Relaxed structures: P63/mcm Ta5N6(10-10) on P63/m Ti3Se4(10-10)

2 cells of Ta5N6(10-10) on 3 of Ti3Se4(10-10), with [1-210] along [1-210]; the film is strained by +2.9% and −4.8% in the plane and +0.6% along its normal. The learned potential PET-MAD placed the film on the substrate, for up to three pairs of terminations. DFT then relaxed up to 6 Å on each side of the interface, with the rest of the substrate held and the rest of the film rigid, and the same atoms of each slab alone.

The interface (72 N, 48 Se, 60 Ta and 36 Ti atoms), relaxed in r2SCAN+rVV10:
216
Lattice="0 9.8573 0 -10.704 0 0 0 0 43.2" pbc="T T F"
Se -9.812 1.861 7.438
Se -6.244 1.861 7.438
Se -2.676 1.861 7.438
Se -8.029 4.933 7.481
Se -4.461 4.933 7.481
Se -0.893 4.933 7.481
Se -8.03 8.451 7.842
Se -4.462 8.451 7.842
Se -0.894 8.451 7.842
Ti -9.813 6.661 8.204
Ti -6.245 6.661 8.204
Ti -2.677 6.661 8.204
Ti -8.03 0.998 8.986
Ti -4.462 0.998 8.986
Ti -0.894 0.998 8.986
Ti -9.814 3.801 9.067
Ti -6.246 3.801 9.067
Ti -2.678 3.801 9.067
Ti -8.028 7.875 10.363
Ti -4.46 7.875 10.363
Ti -0.892 7.875 10.363
Se -9.814 9.776 10.532
Se -6.246 9.776 10.532
Se -2.678 9.776 10.532
Se -9.814 6.035 10.573
Se -6.246 6.035 10.573
Se -2.678 6.035 10.573
Se -8.031 2.919 10.68
Se -4.463 2.919 10.68
Se -0.895 2.919 10.68
Ti -8.028 0.756 12.235
Ti -4.46 0.756 12.235
Ti -0.892 0.756 12.235
Se -8.028 8.146 12.936
Se -4.46 8.146 12.936
Se -0.892 8.146 12.936
Se -9.812 1.712 13.773
Se -6.244 1.712 13.773
Se -2.676 1.712 13.773
Ti -9.812 9.101 14.474
Ti -6.244 9.101 14.474
Ti -2.676 9.101 14.474
Se -9.812 6.899 15.931
Se -6.244 6.899 15.931
Se -2.676 6.899 15.931
Se -8.028 0 16.2
Se -4.46 0 16.2
Se -0.892 0 16.2
Se -8.028 3.682 16.349
Se -4.46 3.682 16.349
Se -0.892 3.682 16.349
Ti -9.812 1.873 16.408
Ti -6.244 1.873 16.408
Ti -2.676 1.873 16.408
Ti -8.02 6.021 17.549
Ti -4.44 6.005 17.516
Ti -0.906 6.032 17.601
Ti -9.865 8.754 17.704
Ti -6.215 8.76 17.672
Ti -2.646 8.75 17.717
Ti -8.037 3.065 18.809
Ti -4.399 3.066 18.795
Ti -0.923 3.122 18.76
Se -9.866 1.281 18.884
Se -6.255 1.255 18.874
Se -2.639 1.26 18.919
Se -6.201 4.878 19.047
Se -4.463 7.874 19.197
Se -8.017 7.979 19.218
Se -9.778 4.919 19.261
Se -2.725 4.962 19.277
Se -0.897 7.859 19.331
Ti -7.763 5.9 20.628
Se -4.693 2.76 21.543
Se -1.226 3.977 21.94
Ti -9.4 4.423 21.958
Se -5.861 6.68 22.044
Se -8.773 1.844 22.058
Se -9.441 7.027 22.118
Se -3.172 8.888 22.085
Ti -3.712 5.118 22.217
Ti -6.982 3.567 22.684
Ti -1.662 6.884 22.779
Ti -2.366 1.891 22.906
N -8.871 4.412 24.019
N -3.461 6.148 24.035
N -0.826 1.167 24.114
Ta -10.261 2.82 24.134
Ta -7.532 6.035 24.106
Ta -4.833 7.815 24.135
Ta -7.452 1.101 24.216
Ta -4.765 2.822 24.158
N -6.112 4.475 24.248
N -6.114 9.393 24.225
N -3.507 1.142 24.308
Ta -2.174 4.464 24.349
N -0.724 6.084 24.342
N -8.907 9.397 24.298
Ta -2.068 9.362 24.312
Ta -10.127 7.83 24.353
N -8.848 2.007 25.609
Ta -4.767 5.311 25.599
N -6.153 6.926 25.592
Ta -10.242 0.446 25.655
Ta -4.842 0.418 25.667
N -6.168 2.007 25.691
Ta -7.493 3.633 25.683
N -3.528 3.619 25.746
N -0.768 3.593 25.737
Ta -10.121 5.204 25.681
N -8.856 6.906 25.676
Ta -7.496 8.561 25.737
N -3.497 8.554 25.658
Ta -2.153 1.98 25.796
Ta -2.127 6.899 25.77
N -0.763 8.548 25.803
N -3.525 1.127 27.242
Ta -7.499 1.232 27.231
N -8.837 4.465 27.204
N -6.102 4.519 27.164
N -0.756 6.038 27.222
N -3.524 6.072 27.216
Ta -7.486 6.151 27.201
N -8.876 9.447 27.202
N -6.121 9.419 27.213
N -0.771 1.146 27.253
Ta -2.144 4.394 27.266
Ta -2.143 9.315 27.261
Ta -10.155 0.338 28.645
Ta -10.157 5.275 28.648
Ta -4.819 5.28 28.623
Ta -4.835 0.344 28.654
Ta -2.142 1.984 28.724
Ta -7.49 3.638 28.695
N -8.867 6.913 28.748
Ta -2.141 6.911 28.718
Ta -7.494 8.559 28.693
N -8.87 1.989 28.762
N -6.123 1.988 28.76
N -3.527 3.632 28.772
N -0.754 3.63 28.774
N -6.116 6.912 28.751
N -3.526 8.558 28.776
N -0.758 8.559 28.775
N -3.493 1.158 30.203
N -0.783 1.16 30.201
Ta -10.166 2.804 30.24
Ta -4.815 2.801 30.237
N -8.849 4.456 30.208
N -6.136 4.455 30.205
N -3.493 6.086 30.203
N -0.783 6.088 30.201
Ta -10.166 7.733 30.24
Ta -4.815 7.729 30.237
N -8.849 9.385 30.208
N -6.136 9.384 30.205
Ta -7.496 1.164 30.273
Ta -2.137 4.449 30.27
Ta -7.496 6.092 30.273
Ta -2.137 9.378 30.27
N -8.861 2.001 31.74
N -6.12 2 31.737
Ta -2.138 1.953 31.736
N -3.508 3.612 31.735
N -0.767 3.612 31.736
Ta -7.49 3.66 31.737
N -8.861 6.93 31.74
N -6.12 6.929 31.737
Ta -2.138 6.882 31.736
N -3.508 8.541 31.735
N -0.767 8.541 31.736
Ta -7.49 8.588 31.737
Ta -7.489 1.123 33.182
Ta -10.167 2.804 33.209
Ta -4.813 2.803 33.209
Ta -2.138 4.489 33.18
Ta -7.489 6.052 33.182
Ta -10.167 7.732 33.209
Ta -4.813 7.732 33.209
Ta -2.138 9.418 33.18
N -3.503 1.192 33.272
N -0.77 1.191 33.273
N -8.857 4.419 33.275
N -6.121 4.42 33.275
N -3.503 6.121 33.272
N -0.77 6.119 33.273
N -8.857 9.348 33.275
N -6.121 9.348 33.275
N -3.495 3.643 34.748
N -3.495 8.572 34.748
N -8.847 1.966 34.75
N -6.131 1.967 34.751
Ta -2.139 1.994 34.762
Ta -7.49 3.615 34.765
N -0.781 3.642 34.752
N -8.847 6.894 34.75
N -6.131 6.896 34.751
Ta -2.139 6.923 34.762
Ta -7.49 8.543 34.765
N -0.781 8.57 34.752
Ta -10.167 0.341 34.965
Ta -4.818 0.339 34.965
Ta -10.167 5.27 34.965
Ta -4.818 5.268 34.965
Ta -7.492 1.034 36.123
Ta -2.141 4.577 36.125
Ta -7.492 5.963 36.123
Ta -2.141 9.505 36.125
N -3.481 1.068 36.173
N -0.795 1.064 36.18
N -8.835 4.545 36.178
N -6.144 4.545 36.182
N -3.481 5.997 36.173
N -0.795 5.993 36.18
N -8.835 9.474 36.178
N -6.144 9.473 36.182

The strained slab of P63/mcm Ta5N6(10-10) alone (72 N and 60 Ta atoms), relaxed in r2SCAN+rVV10:
132
Lattice="0 9.8573 0 -10.704 0 0 0 0 25.6" pbc="T T F"
N -1.272 1.199 6.747
N -9.429 4.413 6.747
N -1.272 6.128 6.747
N -9.429 9.341 6.747
N -4.079 1.198 6.75
N -6.623 4.415 6.752
N -4.079 6.127 6.75
N -6.623 9.343 6.752
Ta -8.028 0.953 6.894
Ta -10.702 2.806 6.888
Ta -5.352 2.805 6.891
Ta -2.673 4.66 6.892
Ta -8.028 5.882 6.894
Ta -10.702 7.735 6.888
Ta -5.352 7.734 6.891
Ta -2.673 9.588 6.892
Ta -10.703 0.342 8.249
Ta -10.703 5.27 8.249
Ta -5.35 0.342 8.255
N -9.392 2 8.311
N -6.661 1.999 8.311
Ta -2.675 2.027 8.331
Ta -8.027 3.586 8.332
N -4.041 3.613 8.309
N -1.31 3.613 8.31
Ta -5.35 5.271 8.255
N -9.392 6.928 8.311
N -6.661 6.928 8.311
Ta -2.675 6.956 8.331
Ta -8.027 8.514 8.332
N -4.041 8.541 8.309
N -1.31 8.541 8.31
N -4.048 1.142 9.815
N -1.3 1.141 9.814
N -9.401 4.471 9.815
N -6.655 4.47 9.816
N -4.048 6.071 9.815
N -1.3 6.07 9.814
N -9.401 9.4 9.815
N -6.655 9.399 9.816
Ta -8.027 1.212 9.855
Ta -2.675 4.401 9.853
Ta -8.027 6.141 9.855
Ta -2.675 9.329 9.853
Ta -5.352 0.339 11.239
Ta 0.001 0.341 11.237
Ta -5.352 5.268 11.239
Ta 0.001 5.269 11.237
Ta -2.675 1.986 11.303
Ta -8.028 3.628 11.307
Ta -2.675 6.915 11.303
Ta -8.028 8.556 11.307
N -9.408 1.982 11.366
N -6.649 1.981 11.367
N -4.054 3.63 11.365
N -1.294 3.63 11.365
N -9.408 6.911 11.366
N -6.649 6.91 11.367
N -4.054 8.559 11.365
N -1.294 8.559 11.365
N -4.028 1.158 12.802
N -1.318 1.16 12.8
Ta -10.701 2.805 12.839
Ta -5.35 2.801 12.836
N -9.384 4.457 12.807
N -6.671 4.455 12.804
N -4.028 6.087 12.802
N -1.318 6.089 12.8
Ta -10.701 7.733 12.839
Ta -5.35 7.73 12.836
N -9.384 9.385 12.807
N -6.671 9.384 12.804
Ta -8.031 1.164 12.872
Ta -2.672 4.45 12.869
Ta -8.031 6.093 12.872
Ta -2.672 9.379 12.869
N -9.396 2.002 14.339
N -6.655 2.001 14.336
Ta -2.674 1.954 14.335
N -4.043 3.612 14.334
N -1.302 3.613 14.335
Ta -8.025 3.66 14.336
N -9.396 6.93 14.339
N -6.655 6.929 14.336
Ta -2.674 6.882 14.335
N -4.043 8.541 14.334
N -1.302 8.541 14.335
Ta -8.025 8.589 14.336
Ta -8.024 1.124 15.781
Ta -10.702 2.804 15.808
Ta -5.348 2.804 15.808
Ta -2.674 4.489 15.779
Ta -8.024 6.053 15.781
Ta -10.702 7.733 15.808
Ta -5.348 7.732 15.808
Ta -2.674 9.418 15.779
N -4.039 1.192 15.871
N -1.306 1.191 15.872
N -9.392 4.419 15.874
N -6.657 4.42 15.874
N -4.039 6.121 15.871
N -1.306 6.12 15.872
N -9.392 9.348 15.874
N -6.657 9.349 15.874
N -9.383 1.966 17.349
N -6.666 1.968 17.35
N -4.03 3.644 17.348
N -9.383 6.895 17.349
N -6.666 6.896 17.35
N -4.03 8.573 17.348
Ta -2.674 1.995 17.361
Ta -8.025 3.615 17.364
N -1.316 3.642 17.351
Ta -2.674 6.923 17.361
Ta -8.025 8.544 17.364
N -1.316 8.571 17.351
Ta -10.702 0.341 17.564
Ta -5.353 0.34 17.564
Ta -10.702 5.27 17.564
Ta -5.353 5.268 17.564
Ta -8.028 1.035 18.721
Ta -2.676 4.577 18.724
Ta -8.028 5.963 18.721
Ta -2.676 9.506 18.724
N -4.016 1.069 18.772
N -1.33 1.065 18.779
N -9.37 4.546 18.776
N -6.679 4.545 18.781
N -4.016 5.997 18.772
N -1.33 5.993 18.779
N -9.37 9.475 18.776
N -6.679 9.474 18.781

The interface (72 N, 48 Se, 60 Ta and 36 Ti atoms), relaxed in r2SCAN+rVV10:
216
Lattice="0 9.8573 0 -10.704 0 0 0 0 43.2" pbc="T T F"
Se -9.812 1.861 7.058
Se -6.244 1.861 7.058
Se -2.676 1.861 7.058
Se -8.029 4.933 7.102
Se -4.461 4.933 7.102
Se -0.893 4.933 7.102
Se -8.03 8.451 7.462
Se -4.462 8.451 7.462
Se -0.894 8.451 7.462
Ti -9.813 6.661 7.824
Ti -6.245 6.661 7.824
Ti -2.677 6.661 7.824
Ti -8.03 0.998 8.606
Ti -4.462 0.998 8.606
Ti -0.894 0.998 8.606
Ti -9.814 3.801 8.688
Ti -6.246 3.801 8.688
Ti -2.678 3.801 8.688
Ti -8.028 7.875 9.984
Ti -4.46 7.875 9.984
Ti -0.892 7.875 9.984
Se -9.814 6.035 10.194
Se -6.246 6.035 10.194
Se -2.678 6.035 10.194
Se -9.814 9.776 10.152
Se -6.246 9.776 10.152
Se -2.678 9.776 10.152
Se -8.031 2.919 10.3
Se -4.463 2.919 10.3
Se -0.895 2.919 10.3
Ti -8.028 0.756 11.856
Ti -4.46 0.756 11.856
Ti -0.892 0.756 11.856
Se -8.028 8.146 12.557
Se -4.46 8.146 12.557
Se -0.892 8.146 12.557
Se -9.812 1.712 13.393
Se -6.244 1.712 13.393
Se -2.676 1.712 13.393
Ti -9.812 9.101 14.095
Ti -6.244 9.101 14.095
Ti -2.676 9.101 14.095
Se -9.812 6.899 15.552
Se -6.244 6.899 15.552
Se -2.676 6.899 15.552
Se -8.028 0 15.821
Se -4.46 0 15.821
Se -0.892 0 15.821
Ti -9.812 1.873 16.029
Ti -6.244 1.873 16.029
Ti -2.676 1.873 16.029
Se -8.028 3.682 15.97
Se -4.46 3.682 15.97
Se -0.892 3.682 15.97
Ti -8.028 6.058 17.158
Ti -4.452 6.056 17.167
Ti -0.888 6.071 17.165
Ti -9.815 8.728 17.348
Ti -6.238 8.725 17.336
Ti -2.673 8.723 17.352
Ti -8.012 3.048 18.417
Ti -4.451 3.053 18.413
Ti -0.881 3.052 18.417
Se -9.817 1.25 18.515
Se -6.231 1.248 18.495
Se -2.648 1.248 18.507
Se -9.824 4.911 18.715
Se -6.235 4.94 18.663
Se -2.638 4.916 18.713
Se -8.022 7.908 18.947
Se -4.463 7.896 18.96
Se -0.888 7.888 18.96
Ti -8.005 5.72 20.384
Ti -4.474 5.69 20.413
Ti -0.858 5.711 20.495
Se -7.998 3.097 20.979
Se -4.338 3.098 20.961
Se -0.796 3.419 21.665
Se -2.679 6.766 21.906
Se -9.824 6.85 21.936
Se -6.26 6.525 22.031
Ti -3.089 4.372 22.731
Ti -9.206 4.456 22.677
Ti -6.13 2.958 22.766
N -7.516 3.669 24.061
N -4.694 3.652 24.067
N -10.153 0.137 24.201
N -2.03 0.129 24.192
Ta -6.096 0.209 24.236
Ta -0.756 3.516 24.249
Ta -6.094 5.264 24.215
Ta -0.729 8.463 24.16
N -7.415 8.591 24.211
N -4.777 8.586 24.209
N -10.126 5.091 24.287
N -2.088 5.091 24.267
Ta -8.79 9.259 25.368
Ta -3.395 9.263 25.359
Ta -0.743 1.046 25.609
Ta -6.095 2.717 25.591
Ta -8.734 4.337 25.555
Ta -3.462 4.335 25.572
Ta -0.754 5.983 25.638
N -10.067 7.624 25.648
Ta -6.096 7.648 25.642
N -2.129 7.627 25.649
N -7.487 1.063 25.67
N -4.704 1.062 25.67
N -10.063 2.693 25.708
N -2.132 2.687 25.71
N -7.482 6.013 25.692
N -4.711 6.013 25.694
N -10.074 0.237 27.102
N -2.115 0.236 27.102
N -7.462 3.513 27.11
N -4.734 3.511 27.116
N -10.068 5.177 27.127
N -2.133 5.177 27.13
N -7.46 8.451 27.112
N -4.731 8.453 27.112
Ta -6.096 0.241 27.195
Ta -8.788 1.84 27.151
Ta -3.402 1.837 27.154
Ta -0.746 3.531 27.214
Ta -6.098 5.164 27.205
Ta -8.782 6.854 27.153
Ta -3.416 6.857 27.158
Ta -0.744 8.464 27.18
Ta -0.743 1.009 28.655
N -7.475 1.1 28.666
N -4.717 1.1 28.669
N -10.06 2.661 28.666
N -2.13 2.66 28.667
Ta -6.096 2.758 28.654
Ta -0.744 5.942 28.657
N -7.484 6.032 28.659
N -4.71 6.032 28.66
N -10.068 7.601 28.659
N -2.124 7.602 28.661
Ta -6.096 7.686 28.658
Ta -6.097 0.239 30.127
Ta -0.742 3.526 30.123
Ta -6.097 5.168 30.127
Ta -0.742 8.455 30.123
N -10.091 0.233 30.192
N -2.098 0.234 30.192
Ta -8.771 1.876 30.159
Ta -3.418 1.877 30.163
N -7.452 3.529 30.194
N -4.742 3.53 30.197
N -10.091 5.162 30.192
N -2.098 5.163 30.192
Ta -8.771 6.805 30.159
Ta -3.418 6.805 30.163
N -7.452 8.458 30.194
N -4.742 8.459 30.197
N -7.447 1.065 31.641
N -4.742 1.065 31.641
N -10.093 2.7 31.636
N -2.091 2.701 31.638
N -7.447 5.993 31.641
N -4.742 5.993 31.641
N -10.093 7.629 31.636
N -2.091 7.629 31.638
Ta -0.742 1.064 31.705
Ta -6.096 2.7 31.707
Ta -8.769 4.346 31.673
Ta -3.418 4.343 31.671
Ta -0.742 5.992 31.705
Ta -6.096 7.629 31.707
Ta -8.769 9.275 31.673
Ta -3.418 9.271 31.671
Ta -0.739 3.487 33.15
Ta -0.739 8.416 33.15
N -10.09 0.212 33.156
N -2.092 0.211 33.156
Ta -6.094 0.277 33.151
N -7.446 3.554 33.16
N -4.741 3.553 33.159
N -10.09 5.14 33.156
N -2.092 5.14 33.156
Ta -6.094 5.206 33.151
N -7.446 8.482 33.16
N -4.741 8.482 33.159
Ta -8.769 4.34 34.649
Ta -3.414 4.343 34.645
Ta -8.769 9.269 34.649
Ta -3.414 9.272 34.645
N -7.465 1.055 34.711
N -4.725 1.052 34.716
Ta -0.737 1.105 34.675
N -10.075 2.71 34.709
Ta -6.09 2.658 34.679
N -2.107 2.71 34.71
N -7.465 5.984 34.711
N -4.725 5.98 34.716
Ta -0.737 6.033 34.675
N -10.075 7.638 34.709
Ta -6.09 7.586 34.679
N -2.107 7.639 34.71
Ta -8.761 1.882 36.039
Ta -3.417 1.883 36.029
Ta -8.761 6.811 36.039
Ta -3.417 6.811 36.029
Ta -6.096 0.023 36.101
Ta -0.739 3.742 36.095
Ta -6.096 4.952 36.101
Ta -0.739 8.671 36.095
N -10.026 0.27 36.172
N -2.153 0.273 36.17
N -7.507 3.495 36.178
N -4.676 3.496 36.176
N -10.026 5.199 36.172
N -2.153 5.202 36.17
N -7.507 8.423 36.178
N -4.676 8.424 36.176

The strained slab of P63/mcm Ta5N6(10-10) alone (72 N and 60 Ta atoms), relaxed in r2SCAN+rVV10:
132
Lattice="0 9.8573 0 -10.704 0 0 0 0 25.6" pbc="T T F"
N -10.079 0.133 6.818
N -2.04 0.132 6.819
N -7.391 3.592 6.819
N -4.727 3.592 6.819
N -10.079 5.061 6.818
N -2.04 5.061 6.819
N -7.391 8.521 6.819
N -4.727 8.521 6.819
Ta -6.059 0.116 6.887
Ta -0.707 3.608 6.886
Ta -6.059 5.045 6.887
Ta -0.707 8.537 6.886
Ta -8.735 4.327 8.026
Ta -3.383 4.327 8.027
Ta -8.735 9.256 8.026
Ta -3.383 9.255 8.027
Ta -0.707 1.066 8.225
Ta -6.059 2.659 8.226
Ta -0.707 5.995 8.225
Ta -6.059 7.587 8.226
N -7.45 1.035 8.283
N -4.668 1.035 8.284
N -10.02 2.69 8.282
N -2.099 2.689 8.283
N -7.45 5.964 8.283
N -4.668 5.964 8.284
N -10.02 7.618 8.282
N -2.099 7.618 8.283
N -10.047 0.239 9.718
N -2.071 0.239 9.719
Ta -8.736 1.863 9.745
Ta -3.383 1.863 9.747
N -7.423 3.486 9.72
N -4.696 3.486 9.72
N -10.047 5.167 9.718
N -2.071 5.167 9.719
Ta -8.736 6.792 9.745
Ta -3.383 6.792 9.746
N -7.423 8.415 9.72
N -4.696 8.415 9.72
Ta -6.059 0.192 9.803
Ta -0.707 3.533 9.801
Ta -6.059 5.12 9.803
Ta -0.707 8.462 9.801
Ta -0.707 1 11.255
N -7.447 1.07 11.264
N -4.673 1.071 11.265
N -10.024 2.654 11.263
Ta -6.059 2.725 11.258
N -2.094 2.653 11.264
Ta -0.707 5.929 11.255
N -7.447 5.999 11.264
N -4.673 6 11.265
N -10.024 7.582 11.263
N -2.094 7.582 11.264
Ta -6.059 7.654 11.258
Ta -6.061 0.22 12.729
Ta -0.706 3.507 12.725
Ta -6.061 5.148 12.729
Ta -0.706 8.435 12.725
N -10.055 0.213 12.794
N -2.062 0.214 12.795
Ta -8.735 1.856 12.761
Ta -3.383 1.857 12.765
N -7.417 3.51 12.796
N -4.706 3.51 12.799
N -10.055 5.142 12.794
N -2.062 5.143 12.795
Ta -8.735 6.785 12.761
Ta -3.383 6.786 12.765
N -7.417 8.438 12.796
N -4.706 8.439 12.799
N -7.411 1.045 14.243
N -4.706 1.045 14.244
N -10.057 2.681 14.238
N -2.056 2.681 14.24
N -7.411 5.974 14.243
N -4.706 5.974 14.244
N -10.057 7.609 14.238
N -2.056 7.609 14.24
Ta -0.706 1.044 14.307
Ta -6.06 2.681 14.309
Ta -8.733 4.327 14.275
Ta -3.383 4.323 14.273
Ta -0.706 5.973 14.307
Ta -6.06 7.609 14.309
Ta -8.733 9.255 14.275
Ta -3.383 9.252 14.273
N -10.055 0.192 15.759
N -2.056 0.191 15.758
Ta -6.059 0.258 15.753
N -7.41 3.534 15.762
N -4.705 3.534 15.761
Ta -0.703 3.467 15.752
N -10.055 5.121 15.759
N -2.056 5.12 15.758
Ta -6.059 5.186 15.753
Ta -0.703 8.396 15.752
N -7.41 8.463 15.762
N -4.705 8.462 15.761
Ta -3.378 4.323 17.247
Ta -3.378 9.252 17.247
N -7.429 1.036 17.313
N -4.689 1.032 17.318
Ta -0.701 1.085 17.277
Ta -6.054 2.638 17.281
N -10.039 2.69 17.311
N -2.071 2.69 17.312
Ta -8.733 4.32 17.251
N -7.429 5.964 17.313
N -4.689 5.96 17.318
Ta -0.701 6.014 17.277
N -10.039 7.619 17.311
Ta -6.054 7.567 17.281
N -2.071 7.619 17.312
Ta -8.733 9.249 17.251
Ta -8.726 1.862 18.641
Ta -3.381 1.863 18.631
Ta -8.726 6.791 18.641
Ta -3.381 6.792 18.631
Ta -6.061 0.003 18.703
Ta -0.703 3.723 18.697
Ta -6.061 4.932 18.703
Ta -0.703 8.651 18.697
N -9.99 0.251 18.774
N -2.117 0.254 18.772
N -7.471 3.475 18.78
N -4.64 3.476 18.778
N -9.99 5.179 18.774
N -2.117 5.182 18.772
N -7.471 8.404 18.78
N -4.64 8.405 18.778

The interface (72 N, 48 Se, 60 Ta and 36 Ti atoms), relaxed in r2SCAN+rVV10:
216
Lattice="0 9.8573 0 -10.704 0 0 0 0 43.2" pbc="T T F"
Se -9.812 1.861 6.67
Se -6.244 1.861 6.67
Se -2.676 1.861 6.67
Se -8.029 4.933 6.713
Se -4.461 4.933 6.713
Se -0.893 4.933 6.713
Se -8.03 8.451 7.074
Se -4.462 8.451 7.074
Se -0.894 8.451 7.074
Ti -9.813 6.661 7.435
Ti -6.245 6.661 7.435
Ti -2.677 6.661 7.435
Ti -8.03 0.998 8.217
Ti -4.462 0.998 8.217
Ti -0.894 0.998 8.217
Ti -9.814 3.801 8.299
Ti -6.246 3.801 8.299
Ti -2.678 3.801 8.299
Ti -8.028 7.875 9.595
Ti -4.46 7.875 9.595
Ti -0.892 7.875 9.595
Se -9.814 6.035 9.805
Se -6.246 6.035 9.805
Se -2.678 6.035 9.805
Se -9.814 9.776 9.763
Se -6.246 9.776 9.763
Se -2.678 9.776 9.763
Se -8.031 2.919 9.912
Se -4.463 2.919 9.912
Se -0.895 2.919 9.912
Ti -8.028 0.756 11.467
Ti -4.46 0.756 11.467
Ti -0.892 0.756 11.467
Se -8.028 8.146 12.168
Se -4.46 8.146 12.168
Se -0.892 8.146 12.168
Se -9.812 1.712 13.005
Se -6.244 1.712 13.005
Se -2.676 1.712 13.005
Ti -9.812 9.101 13.706
Ti -6.244 9.101 13.706
Ti -2.676 9.101 13.706
Se -9.812 6.899 15.163
Se -6.244 6.899 15.163
Se -2.676 6.899 15.163
Se -8.028 0 15.432
Se -4.46 0 15.432
Se -0.892 0 15.432
Ti -9.812 1.873 15.64
Ti -6.244 1.873 15.64
Ti -2.676 1.873 15.64
Se -8.028 3.682 15.581
Se -4.46 3.682 15.581
Se -0.892 3.682 15.581
Ti -4.475 6.029 16.743
Ti -8.032 6.062 16.777
Ti -0.88 6.059 16.757
Ti -9.799 8.732 16.922
Ti -6.314 8.744 16.931
Ti -2.617 8.74 16.945
Ti -8.049 3.033 18.022
Ti -4.486 3.05 18.04
Se -9.79 1.229 18.143
Se -6.264 1.248 18.141
Se -2.658 1.267 18.138
Ti -0.828 3.04 18.072
Se -6.313 4.883 18.269
Se -2.614 4.904 18.285
Se -9.787 4.917 18.38
Se -4.482 7.938 18.416
Se -0.824 7.882 18.536
Se -8.061 7.893 18.551
Ti -4.543 5.781 19.834
Ti -7.989 5.704 20.098
Ti -0.786 5.695 20.145
Se -4.514 3.345 20.675
Se -0.73 3.105 20.95
Se -2.745 7.095 20.988
Se -6.21 6.979 21.14
Se -7.915 3.568 21.428
Ti -2.694 4.547 21.747
Se -9.882 6.555 22.019
Ti -5.765 4.594 22.636
Ti -9.96 3.891 23.079
N -3.109 0.581 23.174
Ta -1.846 2.082 23.211
N -5.753 2.468 23.205
N -3.4 5.335 23.308
Ta -1.813 6.905 23.312
N -6.258 6.532 23.52
Ta -4.7 1.31 24.193
N -8.539 9.474 24.523
Ta -9.812 1.14 24.588
N -0.451 2.933 24.583
Ta -7.267 3.019 24.564
N -8.619 4.602 24.626
Ta -10.008 6.169 24.645
N -3.231 7.844 24.631
Ta -7.129 7.917 24.597
Ta -1.891 9.522 24.622
N -3.221 2.819 24.68
Ta -1.902 4.556 24.667
Ta -4.569 6.208 24.681
N -0.527 7.892 24.66
N -5.772 9.482 24.725
N -5.754 4.488 24.792
N -5.875 2.079 26.029
N -8.486 6.995 26.027
N -0.479 0.442 26.079
Ta -7.212 0.468 26.148
N -3.188 0.454 26.11
N -8.615 2.054 26.063
Ta -9.877 3.682 26.117
N -0.488 5.372 26.14
Ta -9.843 8.611 26.064
Ta -4.449 8.732 26.148
Ta -1.829 2.078 26.19
Ta -4.495 3.599 26.163
Ta -7.192 5.375 26.166
N -3.253 5.357 26.167
Ta -1.859 7.017 26.207
N -5.849 7.069 26.167
Ta -7.208 2.855 27.631
N -8.583 4.509 27.628
N -5.821 4.489 27.634
N -0.444 7.877 27.648
N -8.574 9.432 27.63
N -5.806 9.456 27.644
N -3.194 2.91 27.679
N -0.446 2.937 27.664
Ta -1.84 4.594 27.657
Ta -7.181 7.794 27.651
N -3.212 7.878 27.666
Ta -1.819 9.532 27.65
Ta -7.188 0.443 29.11
Ta -1.833 2.084 29.106
Ta -9.862 3.735 29.142
Ta -4.509 3.734 29.146
Ta -7.188 5.371 29.11
Ta -1.833 7.013 29.106
Ta -9.862 8.663 29.142
Ta -4.509 8.662 29.146
N -3.189 0.448 29.175
N -0.477 0.449 29.175
N -8.543 2.081 29.177
N -5.833 2.08 29.18
N -3.189 5.377 29.175
N -0.477 5.377 29.175
N -8.543 7.01 29.177
N -5.833 7.009 29.18
N -3.188 2.913 30.619
N -0.477 2.911 30.617
N -8.543 4.543 30.624
N -5.831 4.544 30.621
N -3.188 7.841 30.619
N -0.477 7.84 30.617
N -8.543 9.472 30.624
N -5.831 9.473 30.621
Ta -9.86 1.266 30.657
Ta -4.51 1.27 30.653
Ta -7.19 2.907 30.689
Ta -1.831 4.55 30.686
Ta -9.86 6.195 30.657
Ta -4.51 6.199 30.653
Ta -7.19 7.836 30.689
Ta -1.831 9.478 30.686
Ta -7.181 0.403 32.127
N -8.546 2.084 32.123
N -5.819 2.058 32.143
Ta -7.181 5.332 32.127
N -8.546 7.013 32.123
N -5.819 6.987 32.143
N -3.213 0.487 32.163
N -0.47 0.469 32.157
Ta -1.836 2.116 32.168
N -3.213 5.416 32.163
N -0.47 5.397 32.157
Ta -1.836 7.045 32.168
Ta -9.8 1.236 33.616
Ta -7.217 2.927 33.572
Ta -1.856 4.506 33.616
N -8.547 4.575 33.649
Ta -9.8 6.165 33.616
Ta -7.217 7.855 33.572
Ta -1.856 9.434 33.616
N -8.547 9.504 33.649
Ta -4.525 1.321 33.706
N -5.826 4.538 33.671
Ta -4.525 6.25 33.706
N -5.826 9.467 33.671
N -0.488 2.842 33.785
N -3.173 2.888 33.81
N -3.173 7.816 33.81
N -0.488 7.771 33.785
N -0.404 0.403 35.016
N -0.404 5.332 35.016
Ta -7.249 0.446 35.131
N -8.613 2.137 35.147
Ta -4.605 3.804 35.065
Ta -7.249 5.375 35.131
N -8.613 7.066 35.147
Ta -4.605 8.733 35.065
N -3.244 0.401 35.194
Ta -1.778 1.892 35.22
N -5.849 2.054 35.215
N -3.244 5.329 35.194
Ta -1.778 6.82 35.22
N -5.849 6.983 35.215
Ta -10.126 3.679 35.558
Ta -10.126 8.608 35.558
Ta -7.245 3.007 36.454
Ta -7.245 7.936 36.454
N -0.763 2.856 36.584
N -8.54 4.437 36.589
N -0.763 7.784 36.584
N -8.54 9.366 36.589
